Relaxed surfaces of Li2CN2 (R-3)

Miller indices refer to the conventional cell with roughly a = 14.9 Å, c = 3.3 Å. A slab's termination, or an adsorbate's site, needn't be the most stable one. Unless it was free, the lattice is the bulk crystal's, which may come from another functional.

A (40-41) slab (15 C, 30 Li and 30 N atoms), relaxed in r2SCAN:
75
Lattice="9.5442 0 0 -1.5675 9.4146 0 0 0 25.787" pbc="T T F"
Li 3.599 1.159 7.27
N 2.746 2.834 7.343
Li 0.905 2.879 7.954
C 3.302 3.666 8.048
N 8.7 3.681 8.223
N 2.278 9.07 8.364
Li 5.204 5.88 8.51
C 7.867 4.492 8.585
C 3.192 8.294 8.628
N 3.849 4.477 8.798
Li 8.329 1.925 8.899
Li 8.421 6.678 8.885
N 7.063 5.353 8.985
N 4.105 7.534 8.959
Li 0.588 9.126 9.353
N 0.646 1.221 9.493
Li 3.001 6.003 9.588
N 7.07 1.14 10.157
C 1.399 1.852 10.244
N -0.04 7.453 10.238
Li 3.956 3.144 10.289
Li 4.447 8.851 10.468
Li 8.765 0.334 10.657
C 6.385 2.011 10.686
C 0.851 6.716 10.672
Li 6.77 4.555 10.861
N 2.169 2.458 10.982
N 1.731 5.989 11.113
N 5.702 2.887 11.215
Li 1.346 4.142 11.726
Li 8.166 7.075 11.711
N 3.783 8.484 12.32
N 7.183 8.658 12.29
N 7.788 5.305 12.429
Li 2.421 1.34 12.64
Li 2.598 6.915 12.666
C 8.743 4.687 12.893
C 3.187 9.394 12.893
C 7.959 9.394 12.893
Li 5.344 2.459 13.121
Li 5.521 8.033 13.147
N 0.154 4.068 13.358
N 0.759 0.715 13.497
N 4.159 0.89 13.467
Li -0.224 2.299 14.076
Li 6.596 5.232 14.061
N 2.24 6.487 14.572
N 6.211 3.384 14.674
N 5.773 6.916 14.805
Li 1.172 4.818 14.926
C 7.091 2.657 15.115
C 1.557 7.363 15.101
Li -0.823 9.039 15.13
Li 3.494 0.523 15.319
N 7.982 1.921 15.549
Li 3.986 6.23 15.498
C 6.543 7.521 15.543
N 0.871 8.234 15.63
Li 4.941 3.371 16.199
N 7.296 8.153 16.294
Li 7.354 0.247 16.434
N 3.837 1.839 16.828
N 0.879 4.021 16.802
Li 9.065 2.695 16.902
Li -0.387 7.449 16.888
N 4.092 4.897 16.989
C 4.75 1.08 17.159
C 0.075 4.882 17.202
Li 2.738 3.494 17.277
N 5.664 0.303 17.423
N -0.758 5.692 17.563
C 4.64 5.707 17.738
Li 7.037 6.495 17.833
N 5.196 6.539 18.444
Li 4.343 8.215 18.517

A (02-21) slab (12 C, 24 Li and 24 N atoms), relaxed in r2SCAN:
60
Lattice="8.7063 0 0 -3.4749 7.9827 0 0 0 25.5189" pbc="T T F"
Li 3.464 6.683 7.08
Li 6.691 2.232 7.558
N 3.909 4.985 7.743
N 6.461 0.339 7.896
Li 0.937 3.323 8.065
C -1.242 4.827 8.145
C 5.255 0.532 8.172
N -0.92 3.619 8.179
N -1.572 5.99 8.155
N 4.103 0.778 8.446
C 3.166 4.338 8.458
Li 5.321 5.787 8.885
Li -0.615 7.399 9.066
N 2.415 3.667 9.185
Li 3.635 2.189 9.71
Li 7.204 0.207 9.812
Li -0.945 3.462 10.234
N 4.659 6.587 10.552
Li 1.833 4.599 10.842
N 7.008 1.782 11.017
N -0.702 7.271 11.109
C 5.813 1.998 11.228
C -0.395 6.085 11.199
N -0.096 4.893 11.294
C 3.949 5.937 11.317
N 4.623 2.217 11.436
Li -2.609 7.332 11.71
N 3.24 5.282 12.08
Li 3.698 0.638 12.226
Li 4.335 3.72 12.696
Li 7.884 1.641 12.823
Li -0.185 4.723 13.293
N 0.273 0.078 13.439
Li 2.647 6.011 13.809
N -1.11 3.143 14.083
N 3.609 0.467 14.225
C 4.796 7.407 14.202
C 6.406 3.362 14.291
C 0.434 7.259 14.32
N 0.74 6.072 14.409
N 5.211 3.578 14.502
Li 1.68 0.762 14.677
N 4.086 6.757 14.967
Li 4.458 1.898 15.285
Li 5.015 5.153 15.707
Li -0.122 3.172 15.808
N 1.098 1.694 16.334
Li 0.653 5.944 16.452
Li 3.424 7.557 16.633
C 0.347 1.022 17.061
N -0.59 4.582 17.073
N 4.433 1.742 17.34
C -1.742 4.828 17.347
C 4.755 0.533 17.374
N 1.61 7.354 17.364
Li 2.576 2.038 17.454
N 5.758 5.021 17.623
N 8.31 0.375 17.776
Li 5.529 3.128 17.961
Li 5.28 6.66 18.439

A (10-11) slab (12 C, 24 Li and 24 N atoms), relaxed in r2SCAN with the first 23 atoms held:
60
Lattice="8.4839 0 0 -4.0166 7.4728 0 0 0 26.6412" pbc="T T F"
Li -2.183 5.347 11.197
N 6.404 1.901 11.686
N -1.357 7.074 11.809
Li -0.084 2.037 11.892
C 6.025 2.983 12.133
C -0.225 6.719 12.133
Li 3.65 3.928 12.374
N 0.907 6.364 12.457
N 5.645 4.064 12.58
Li 5.749 0.619 13.07
Li 1.84 0.062 13.572
N 0.709 1.719 13.697
C 1.558 2.606 13.769
N 2.407 3.493 13.84
Li 1.276 5.15 13.966
Li 5.851 4.593 14.468
N 5.954 1.148 14.957
N -1.808 6.32 15.08
Li -0.535 1.283 15.163
C 5.574 2.229 15.404
C -0.676 5.965 15.404
Li 3.2 3.175 15.645
N 0.456 5.61 15.728
Li 2.786 1.958 7.444
N 2.38 3.81 7.55
C 3.013 4.864 7.576
N 3.709 5.879 7.728
Li 6.763 0.158 7.926
Li -2.67 6.117 8.055
N 2.758 0.216 8.387
N 7.093 2.375 8.415
Li 0.581 3.124 8.579
C 3.932 0.035 8.74
C 6.625 3.441 8.817
N 1.077 7.368 9.111
N -2.324 4.502 9.259
Li 4.164 4.568 9.304
Li 5.993 1.496 9.871
Li 2.201 0.805 10.297
N 1.223 2.536 10.443
C 2.024 3.46 10.576
Li 1.66 6.04 10.587
N 2.818 4.391 10.688
N 5.193 3.315 15.834
Li 1.495 7.209 16.37
Li -2.73 6.775 16.711
N 0.301 0.986 16.972
C 1.077 1.924 17.105
N 1.846 2.885 17.228
Li 0.46 4.406 17.284
Li 5.484 3.661 17.77
N 5.345 5.694 18.336
Li 3.939 7.159 18.335
N 1.955 7.35 18.37
C 5.441 0.984 18.579
Li 3.128 2.641 18.624
C -1.944 5.46 18.55
N -0.764 5.155 18.699
N 4.888 2.049 18.78
Li 0.619 6.286 19.263
